Relaxed structures: amorphous Al70Mg24La6 oxide

A learned potential made each cell by melting and quenching, and DFT then relaxed it at 0 K.

A cell of the glass, with its volume free (Al29La3Mg10O58), relaxed in r2SCAN+rVV10:
100
Lattice="10.5865 0 0 0 10.5865 0 0 0 10.5865" pbc="T T T"
Al 0.331 5.834 0.345
Mg 8.963 8.535 0.262
O 3.8 0.838 0.419
O 2.065 6.022 0.548
Al 7.443 1.345 0.648
O 10.194 9.975 0.642
O 5.952 2.361 0.797
O 7.906 4.73 0.838
O 3.079 3.339 0.916
Al 2.191 1.666 0.961
Mg 9.574 3.671 1.061
O 7.421 8.811 1.431
Al 3.687 9.784 1.455
Al 4.67 3.163 1.813
O 5.523 4.744 1.921
O 10.554 5.246 1.949
O 2.093 10.55 1.892
O 0.787 2.368 1.979
La 5.621 7.2 1.973
O 8.175 0.784 2.122
Al 2.168 6.995 2.063
Al 0.582 9.666 2.055
O 0.653 7.928 2.249
O 3.479 8.101 2.208
Mg 1.648 4.176 2.296
Al 7.295 4.555 2.518
Al 7.807 9.822 2.829
O 8.764 3.483 2.911
O 4.658 10.294 2.855
Mg 9.788 6.677 3.023
Mg 9.756 1.629 3.061
O 2.406 5.736 3.251
O 7.753 6.153 3.259
O 4.112 2.632 3.399
O 10.56 10.395 3.537
O 8.763 8.567 3.717
O 6.03 8.145 4.056
O 6.628 3.742 4.214
Al 5.432 9.762 4.306
O 7.024 10.539 4.38
La 2.507 0.489 4.455
Al 7.566 7.434 4.49
Al 8.334 3.448 4.616
Al 4.959 3.404 4.757
Al 10.238 8.984 4.768
O 9.055 1.897 4.919
O 10.307 7.046 4.926
Al 2.472 5.518 4.969
O 1.039 4.487 5.34
O 3.976 4.725 5.322
O 1.326 9.195 5.367
Al 8.097 0.625 5.6
O 4.362 10.038 5.635
O 8.74 4.703 5.813
Al 10.352 5.581 5.879
O 9.182 9.876 6.034
O 7.617 7.189 6.167
O 2.465 1.71 6.322
O 5.142 2.439 6.252
O 2.504 6.681 6.304
Al 7.533 5.644 6.849
Al 1.677 8.167 6.755
Mg 1.296 3.184 6.862
O 7.525 1.418 7.088
O 6.096 4.731 7.207
Mg 4.002 5.324 7.206
Al 4.225 9.735 7.333
Al 3.785 2.237 7.457
Al 6.412 2.91 7.469
O 10.508 5.695 7.631
O 0.1 8.246 7.642
O 10.185 2.925 7.723
Al 9.484 9.511 7.708
O 2.66 9.111 7.845
O 2.872 3.709 8.001
O 5.271 8.611 8.121
O 4.137 0.647 8.345
Al 8.848 1.917 8.251
Al 9.567 4.389 8.527
O 8.277 5.821 8.483
Al 9.61 7.071 8.521
O 9.733 0.402 8.56
O 7.874 3.376 8.566
O 5.242 2.753 8.827
O 8.476 8.598 8.841
O 3.984 6.004 9.046
Al 4.406 7.669 9.392
Mg 6.659 9.02 9.421
Mg 2.661 10.343 9.418
Mg 2.733 4.63 9.796
Al 5.126 1.326 9.907
La 6.352 4.892 9.864
O 6.618 0.329 10.007
O 1.394 1.167 10.036
O 10.552 4.387 10.014
Al 10.308 0.78 10.193
O 10.061 7.117 10.223
O 5.949 7.296 10.263
O 3.69 8.942 10.414
O 8.984 1.943 10.461

A cell of the glass, with its volume free (Al30La2Mg10O58), relaxed in r2SCAN+rVV10:
100
Lattice="10.3693 0 0 0 10.3693 0 0 0 10.3693" pbc="T T T"
O 0.792 0.118 0.119
O 0.391 4.834 0.069
La 9.123 9.02 0.282
O 5.461 0.123 0.433
Al 6.823 1.242 0.58
O 6.71 4.663 0.637
O 3.805 3.859 0.85
O 6.828 7.933 0.785
O 4.257 8.397 1.035
Mg 2.262 4.961 1.164
O 8.221 0.563 1.317
O 0.732 7.461 1.264
O 3.231 1.076 1.368
Al 2.605 7.643 1.386
Al 1.608 0.341 1.61
Al 10.019 4.35 1.613
O 5.984 2.311 1.728
Al 4.164 9.986 1.838
Al 7.105 3.633 1.944
O 8.818 3.056 1.962
Mg 3.984 2.654 2.376
O 9.043 5.677 2.408
O 3.168 6.259 2.414
O 2.344 9.252 2.364
Al 9.073 1.368 2.596
O 1.065 4.222 2.584
Al 10.051 7.171 2.641
O 0.449 1.057 2.736
O 9.096 8.621 2.723
La 5.779 7.65 2.998
O 5.152 9.865 3.26
O 6.89 4.331 3.515
O 3.944 3.83 3.984
Al 8.194 5.459 3.983
Al 3.449 5.812 4.137
O 0.48 6.816 4.108
O 8.504 0.914 4.208
O 2.886 1.421 4.155
Mg 1.708 8.332 4.315
Al 1.113 1.121 4.421
Mg 0.52 4.689 4.455
O 7.452 6.934 4.533
O 3.509 7.619 4.504
Mg 9.091 9.243 4.567
Mg 4.573 0.577 4.747
O 5.15 5.82 4.721
Al 5.618 3.998 4.767
O 5.838 2.159 5.007
O 0.933 2.731 5.097
Al 2.681 3.081 5.083
O 0.639 9.89 5.062
O 9.066 4.631 5.229
Al 7.39 1.452 5.441
O 2.276 5.045 5.377
Al 6.412 6.461 6.019
Al 3.712 7.968 6.218
O 6.377 4.519 6.335
O 3.928 9.825 6.302
O 1.791 7.833 6.364
O 6.944 10.357 6.384
O 5.551 7.946 6.453
O 3.381 2.443 6.604
O 9.175 8.689 6.567
O 7.92 2.448 6.813
Al 8.14 4.479 6.762
Al 1.88 5.964 6.927
Al 0.66 9.088 6.92
O 7.847 6.307 7.134
Al 3.24 0.74 7.409
O 3.522 6.519 7.362
O 1.556 0.13 7.502
Al 5.53 9.511 7.465
Al 8.171 9.805 7.554
O 0.233 5.933 7.686
Mg 6.054 2.414 7.777
Al 9.26 7.144 7.828
O 4.925 0.788 8.12
O 1.963 4.454 8.11
Al 3.139 3.238 8.18
O 9.289 0.495 8.369
O 8.815 4.119 8.352
Al 8.745 2.27 8.488
O 0.186 8.375 8.536
Al 0.216 4.303 8.716
O 6.978 9.202 8.719
O 4.496 8.636 8.799
Al 0.848 0.945 8.936
O 4.757 3.385 8.878
O 2.609 1.722 8.951
O 0.11 2.53 8.956
Al 3.907 6.98 8.995
O 7.235 2.016 9.432
O 5.268 6.077 9.54
O 8.922 6.891 9.586
Mg 0.629 6.799 9.76
Mg 4.219 1.522 9.994
Mg 7.188 6.294 10.05
O 2.591 6.723 10.135
Al 5.111 4.48 10.244
Al 5.673 8.824 10.15

A cell of the glass, with its volume free (Al29La3Mg10O58), relaxed in r2SCAN+rVV10:
100
Lattice="10.5293 0 0 0 10.5293 0 0 0 10.5293" pbc="T T T"
O 7.611 5.232 0.063
Mg 5.471 8.755 0.288
O 3.064 2.219 0.376
O 5.5 3.854 0.421
O 9.405 0.023 0.61
Al 3.718 3.796 0.707
O 5.351 6.836 0.86
Al 8.282 9.202 0.877
Al 8.919 6.037 1.006
La 2.444 6.607 1.127
O 1.362 4.209 1.218
O 9.124 7.736 1.488
La 1.262 0.828 1.585
Mg 5.952 1.063 1.632
Mg 7.195 3.866 1.665
O 6.839 9.662 1.914
O 7.539 2.032 2.191
O 3.707 4.809 2.189
O 8.84 4.957 2.394
O 3.584 7.943 2.563
O 0.698 6.586 2.695
O 4.78 2.21 2.788
Mg 5.096 6.563 2.787
O 0.934 9.29 2.817
O 3.103 0.201 3.012
O 6.203 4.848 3.134
Al 10.248 7.979 3.059
Al 4.746 3.91 3.293
La 0.481 4.52 3.423
Al 2.641 9.104 3.429
Al 7.062 9.25 3.616
O 1.603 2.179 3.695
Al 8.035 1.612 3.772
O 8.785 8.868 3.752
O 9.68 0.946 3.989
Al 3.467 1.706 3.953
O 5.956 8.007 4.122
Mg 7.782 4.912 4.238
O 7.031 0.268 4.579
O 3.69 3.466 4.616
O 8.117 3.009 4.798
O 4.1 6.067 4.75
Al 0.485 1.678 4.94
Al 9.934 9.794 4.869
Al 4.55 7.699 5.146
O 0.142 8.115 5.062
O 3.06 8.676 5.144
O 9.399 5.443 5.199
O 3.829 1.07 5.602
Al 3.219 4.823 5.61
O 1.488 5.198 5.623
O 0.782 0.146 5.701
O 6.696 4.846 6.126
Mg 9.287 7.194 6.091
O 0.283 2.911 6.196
Mg 1.596 7.311 6.291
O 8.906 9.944 6.339
Mg 2.573 10.249 6.319
Al 7.38 0.288 6.358
Al 7.661 3.392 6.454
Al 10.358 4.759 6.566
O 5.182 7.523 6.773
O 6.958 1.872 7.023
Al 3.725 2.102 7.018
O 3.552 3.859 7.132
Al 6.442 6.244 7.09
O 7.771 7.319 7.278
O 0.056 6.37 7.45
O 8.912 4.014 7.571
O 2.886 6.32 7.598
O 1.763 9.017 7.604
Mg 10.51 9.987 7.599
O 2.225 1.427 7.653
Al 0.742 2.295 7.83
O 6.795 10.045 7.872
Al 4.313 7.092 8.244
O 4.641 1.563 8.419
Al 2.697 4.75 8.379
Al 7.841 8.671 8.405
O 10.183 1.141 8.566
O 1.13 3.884 8.659
O 5.639 5.949 8.669
O 9.585 8.61 8.695
Al 6.28 1.002 8.796
Al 10.476 7.128 9.039
Al 2.35 8.927 9.241
Mg 8.243 3.776 9.379
O 4.01 8.329 9.4
O 7.547 1.87 9.632
Al 3.747 0.99 9.891
O 1.331 7.706 9.924
Al 9.173 1.339 10.014
O 3.322 4.999 9.961
O 7.303 8.611 10.061
O 10.115 5.756 10.193
O 2.421 10.381 10.184
Al 0.426 4.161 10.322
O 5.331 0.307 10.409
Al 5.846 5.513 10.389
O 9.734 2.95 10.488

A cell of the glass, with its volume free (Al30La2Mg10O58), relaxed in r2SCAN+rVV10:
100
Lattice="10.2945 0 0 0 10.2945 0 0 0 10.2945" pbc="T T T"
O 3.276 9.214 0.149
Al 3.614 7.478 0.152
O 6.954 4.802 0.413
O 9.496 9.489 0.412
Mg 7.19 2.799 0.47
O 1.64 4.721 0.62
O 6.794 9.554 0.631
Mg 4.339 2.586 0.714
O 4.135 4.64 0.746
O 8.616 1.529 0.826
Al 2.18 0.424 1.166
O 9.426 5.738 1.361
Al 5.449 0.095 1.478
Al 5.687 4.921 1.574
O 3.103 6.902 1.717
Al 8.181 10.239 1.704
O 3.867 0.98 1.787
O 1.58 1.982 1.955
O 5.912 3.239 2.107
Al 2.574 5.241 2.109
La 10.171 7.873 2.125
O 1.615 9.508 2.326
O 5.085 8.892 2.482
O 6.736 0.723 2.664
O 8.003 8.583 2.66
O 6.102 6.103 2.821
Mg 3.245 8.547 2.792
Mg 9.776 4.972 3.036
Al 6.425 7.942 3.03
O 9.532 0.356 3.06
Al 0.274 1.799 3.059
O 3.436 4.183 3.289
O 1.242 5.847 3.297
Mg 3.061 2.115 3.437
Al 6.209 2.206 3.461
O 9.798 3.223 3.693
Mg 0.909 9.69 4.33
O 4.797 1.799 4.447
Mg 8.22 0.527 4.481
O 1.439 1.354 4.483
Al 6.602 5.792 4.546
O 0.007 7.888 4.514
O 7.517 2.399 4.57
O 8.372 5.37 4.558
O 2.491 8.457 4.583
Al 1.534 6.877 4.762
O 6.426 7.553 4.787
Al 3.82 4.714 4.941
Al 8.701 3.583 5.109
O 3.232 6.322 5.279
O 5.566 4.662 5.441
Al 5.415 0.802 5.753
Mg 9.131 6.946 5.758
O 6.989 10.274 5.841
O 9.768 0.399 5.922
O 2.706 3.763 5.907
Al 3.653 8.01 5.933
O 4.608 9.552 5.899
Al 0.748 1.635 6.08
O 10.238 3.26 6.297
O 0.728 6.1 6.321
Al 6.291 8.597 6.37
O 7.908 3.903 6.662
Al 1.264 4.442 6.654
O 8.008 8.174 6.769
O 5.026 7.391 6.986
Al 8.885 9.688 7.118
O 2.562 8.454 7.247
O 5.24 1.708 7.292
O 1.961 1.578 7.364
Mg 3.602 2.878 7.426
Al 6.266 4.075 7.382
O 10.209 8.816 7.95
Mg 1.345 7.258 8.007
Al 8.833 3.399 8.088
O 4.552 4.459 8.062
O 6.657 5.67 8.103
Al 4.926 6.251 8.31
O 5.961 9.592 8.307
La 3.464 10.109 8.312
O 1.58 4.203 8.37
O 8.3 0.365 8.518
Al 6.54 1.072 8.63
O 7.183 2.848 8.683
O 9.981 2.327 8.848
Al 1.448 2.317 8.973
O 9.209 4.891 9.039
O 3.135 6.37 9.077
Al 9.559 8.268 9.44
O 3.126 2.686 9.484
Al 7.7 5.751 9.492
Al 2.977 4.583 9.578
O 7.991 7.492 9.579
Al 6.537 8.521 9.596
Al 9.605 0.837 9.824
O 0.492 7.057 9.797
O 5.301 7.277 9.85
O 1.242 0.761 9.922
O 5.697 1.388 10.233
Al 0.136 5.384 10.28

A cell of the glass, with its volume free (Al29La3Mg10O58), relaxed in r2SCAN+rVV10:
100
Lattice="10.3842 0 0 0 10.3842 0 0 0 10.3842" pbc="T T T"
O 8.814 7.953 0.156
Al 5.275 1.923 0.26
O 6.809 2.844 0.34
O 8.462 5.024 0.302
O 5.52 7.731 0.396
O 1.235 8.617 0.375
Al 2.124 10.206 0.434
O 6.127 0.395 0.788
Al 4.973 9.447 0.92
Mg 9.795 9.663 0.907
Al 7.83 1.497 1.024
O 1.387 3.475 0.983
Al 7.021 4.415 1.09
O 5.533 5.382 1.052
O 3.029 6.476 1.131
Mg 10.079 4.53 1.349
O 0.881 0.529 1.501
O 9.293 2.506 1.563
Al 1.599 7.364 1.618
O 3.503 10.271 1.633
O 0.069 6.471 1.759
Al 8.876 7.324 1.832
O 4.791 2.407 2.021
Al 5.757 7.044 2.119
Al 0.678 2.146 2.23
La 3.343 4.349 2.358
O 7.425 6.553 2.61
O 8.979 8.95 2.623
O 5.438 8.751 2.668
O 7.189 3.939 2.828
O 7.49 1.377 2.878
Al 3.67 1.078 2.983
O 1.987 8.243 3.021
O 2.314 2.253 3.189
O 10.118 4.029 3.237
Al 6.048 2.413 3.353
Al 8.829 2.706 3.385
Mg 7.146 9.751 3.433
O 4.974 6.191 3.535
O 10.198 1.551 3.845
Mg 3.687 8.629 3.816
Al 6.486 5.256 3.927
La 0.557 9.713 4.021
O 5.15 1.04 4.069
O 2.123 5.101 4.124
O 5.325 3.784 4.388
O 3.022 0.064 4.46
Al 0.509 4.627 4.659
Mg 3.589 5.921 5.041
O 8.27 2.935 5.078
Mg 1.891 2.025 5.247
O 7.465 9.016 5.258
O 3.27 7.722 5.493
O 7.009 5.631 5.598
O 0.336 8.068 5.63
Al 4.253 0.666 5.699
O 9.672 5.399 5.727
O 0.689 3.4 5.961
Mg 9.666 1.887 6.094
O 3.673 2.301 6.113
Al 4.901 3.516 6.079
Al 7.983 4.213 6.234
O 0.826 0.621 6.264
Al 1.791 7.502 6.343
O 5.909 0.616 6.431
La 8.748 7.431 6.407
O 4.246 5.008 6.717
Al 6.513 9.403 6.674
O 1.777 5.837 6.869
O 6.428 3.385 6.953
O 5.335 8.216 7.127
O 3.525 10.284 7.228
Al 0.328 4.708 7.307
Mg 5.678 6.288 7.256
O 8.338 1.332 7.551
Al 6.631 1.762 7.58
Al 1.29 10.095 7.688
O 8.947 4.072 7.759
O 1.989 8.403 7.858
Al 3.824 8.549 8.047
Al 2.992 5.213 8.057
O 7.477 9.215 8.143
O 10.102 9.442 8.268
O 10.068 6.179 8.447
O 7.227 6.292 8.432
O 1.595 3.973 8.453
Al 8.698 0.008 8.621
O 3.922 6.769 8.647
Al 3.738 0.773 8.795
O 5.42 1.514 8.826
Al 8.596 5.336 8.972
O 1.886 0.537 9.148
Mg 0.216 7.831 9.282
Mg 7.123 7.921 9.562
O 4.022 9.532 9.646
O 3.629 4.591 9.703
Al 2.347 3.318 9.889
O 3.503 2 10.167
O 8.67 0.459 10.287
Al 4.302 6.198 10.312

A cell of the glass, with its volume free (Al30La2Mg11O59), relaxed in r2SCAN+rVV10:
102
Lattice="10.5184 0 0 0 10.5184 0 0 0 10.5184" pbc="T T T"
Al 9.132 4.311 0.411
O 1.4 7.674 0.361
Al 2.997 10.42 0.475
O 0.016 5.301 0.62
Mg 1.511 3.969 0.683
Al 10.321 7.084 0.783
O 9.449 0.323 0.899
O 4.024 1.304 0.945
O 3.467 4.034 1.147
O 0.542 2.328 1.308
O 6.278 9.042 1.33
O 7.128 1.609 1.521
Al 6.571 3.319 1.548
O 6.068 5.169 1.512
O 4.043 7.138 1.483
Al 8.864 1.897 1.612
Mg 5.717 0.372 1.749
Mg 8.228 9.353 1.698
Mg 0.539 9.861 1.671
Al 2.416 7.682 1.772
O 8.318 3.778 1.854
Al 4.369 5.456 1.879
O 2.698 9.439 1.999
O 9.923 8.226 2.098
Al 3.693 2.567 2.179
O 5.298 2.866 2.806
Mg 5.169 8.328 2.77
O 1.454 6.761 2.964
Al 0.855 2.106 3.062
O 8.914 6.097 3.207
O 2.641 1.875 3.333
O 9.493 2.126 3.331
O 1.08 3.917 3.351
O 0.65 0.259 3.456
O 3.705 5.36 3.459
O 8.229 10.043 3.579
O 5.27 10.187 3.609
Mg 9.66 4.289 3.66
Al 10.312 7.146 3.778
Al 7.323 5.952 3.949
O 5.862 6.89 3.853
Al 1.926 5.348 4.084
Al 9.824 10.001 4.404
Al 5.842 2.928 4.482
O 6.837 4.334 4.494
La 2.856 10.324 4.54
Al 6.758 10.247 4.588
O 6.932 1.55 4.87
Al 8.683 1.957 4.911
Al 4.379 6.384 4.855
O 3.607 8.015 4.866
O 10.404 8.483 4.852
O 0.362 5.796 5.023
O 9.084 3.538 5.415
O 2.991 5.357 5.636
O 7.867 6.269 5.616
O 9.613 0.685 5.72
O 4.614 3.062 5.708
O 7.118 9.208 5.952
Al 7.949 4.579 6.265
Al 6.994 7.539 6.432
Al 3.002 3.796 6.472
O 5.316 6.756 6.505
Al 3.73 8.487 6.617
O 4.759 9.923 6.697
Al 0.224 5.421 6.758
O 2.293 9.638 6.79
O 2.629 2.027 6.96
O 1.298 4.084 7.104
Al 5.286 3.107 7.352
O 6.804 3.888 7.415
Al 9.398 0.611 7.485
O 9.193 4.885 7.514
Mg 6.317 0.081 7.695
O 7.849 1.297 7.74
Mg 3.559 0.449 7.822
O 4.096 4.351 7.93
O 3.245 7.354 7.889
Al 4.46 6.123 7.988
O 0.211 6.663 8.026
O 7.81 7.318 7.966
Al 1.385 2.616 8.059
O 9.58 9.573 8.203
O 0.113 1.481 8.43
O 5.035 1.724 8.372
Al 9.059 6.26 8.644
La 1.272 8.61 8.624
Mg 7.619 2.782 8.923
Al 8.272 8.717 8.944
O 6.76 9.456 9.188
O 5.377 6.423 9.47
O 2.057 2.877 9.642
O 3.75 9.68 9.627
Mg 4.1 2.815 9.863
O 8.088 5.249 9.881
O 9.2 7.616 10.042
Mg 5.341 8.491 10.111
O 9.175 2.674 10.248
Al 0.103 1.386 10.296
O 6.101 3.466 10.253
Al 6.371 5.252 10.254
O 1.337 0.092 10.485
